Relaxed crystal structures

TiMo2Be9 (R-3m), relaxed in r2SCAN:
{"group": "R-3m", "cell": {"a": 4.424, "c": 20.889}, "sites": [["Ti", "3a", 0, 0, 0], ["Mo", "6c", 0, 0, 0.1445], ["Be", "3b", 0, 0, 0.5], ["Be", "6c", 0, 0, 0.3341], ["Be", "18h", 0.1646, 0.8354, 0.2506]]}

Ti4MoOs3 (Im-3m), relaxed in r2SCAN:
{"group": "Im-3m", "cell": {"a": 6.19}, "sites": [["Mo", "2a", 0, 0, 0], ["Os", "6b", 0, 0.5, 0.5], ["Ti", "8c", 0.25, 0.25, 0.25]]}

TiMo2N4 (Pnnm), relaxed in BEEF-vdW:
{"group": "Pnnm", "cell": {"a": 10.226, "b": 4.998, "c": 2.914}, "sites": [["Ti", "2a", 0, 0, 0], ["Mo", "4g", 0.2419, 0.6465, 0], ["N", "4g", 0.1327, 0.3026, 0], ["N", "4g", 0.3816, 0.327, 0]]}

Ti2MoN4 (Pnnm), relaxed in r2SCAN:
{"group": "Pnnm", "cell": {"a": 19.856, "b": 5.016, "c": 2.941}, "sites": [["Ti", "2a", 0, 0, 0], ["Ti", "2d", 0, 0.5, 0.5], ["Ti", "4g", 0.1216, 0.6446, 0], ["Mo", "4g", 0.2454, 0.2952, 0], ["N", "4g", 0.056, 0.3405, 0], ["N", "4g", 0.4388, 0.3219, 0], ["N", "4g", 0.191, -0.0502, 0], ["N", "4g", 0.3165, -0.0224, 0]]}

TiMo2S4 (C2/m), relaxed in r2SCAN:
{"group": "I2/m", "cell": {"a": 5.978, "b": 3.26, "c": 12.127, "beta": 93.84}, "sites": [["Ti", "2a", 0, 0, 0], ["Mo", "4i", 0.9442, 0, 0.2587], ["S", "4i", 0.3398, 0, 0.3599], ["S", "4i", 0.3357, 0, 0.8886]]}

TiMoP2 (Imm2), relaxed in r2SCAN:
{"group": "Imm2", "cell": {"a": 3.302, "b": 3.2, "c": 11.154}, "sites": [["Ti", "2a", 0, 0, 0], ["Mo", "2b", 0, 0.5, 0.254], ["P", "2a", 0, 0, 0.4193], ["P", "2b", 0, 0.5, 0.6677]]}

TiMo2N4 (Pbcn), relaxed in r2SCAN:
{"group": "Pbcn", "cell": {"a": 10.254, "b": 5.735, "c": 4.967}, "sites": [["Ti", "4c", 0, 0.1634, 0.25], ["Mo", "8d", 0.2524, 0.124, 0.9157], ["N", "8d", 0.1236, 0.1187, 0.5771], ["N", "8d", 0.1274, 0.6307, 0.5836]]}

TiMo2N4 (C2/m), relaxed in r2SCAN:
{"group": "I2/m", "cell": {"a": 5.068, "b": 2.961, "c": 10.313, "beta": 104.75}, "sites": [["Ti", "2a", 0, 0, 0], ["Mo", "4i", 0.4702, 0, 0.2373], ["N", "4i", 0.7941, 0, 0.1474], ["N", "4i", 0.2499, 0, 0.3911]]}
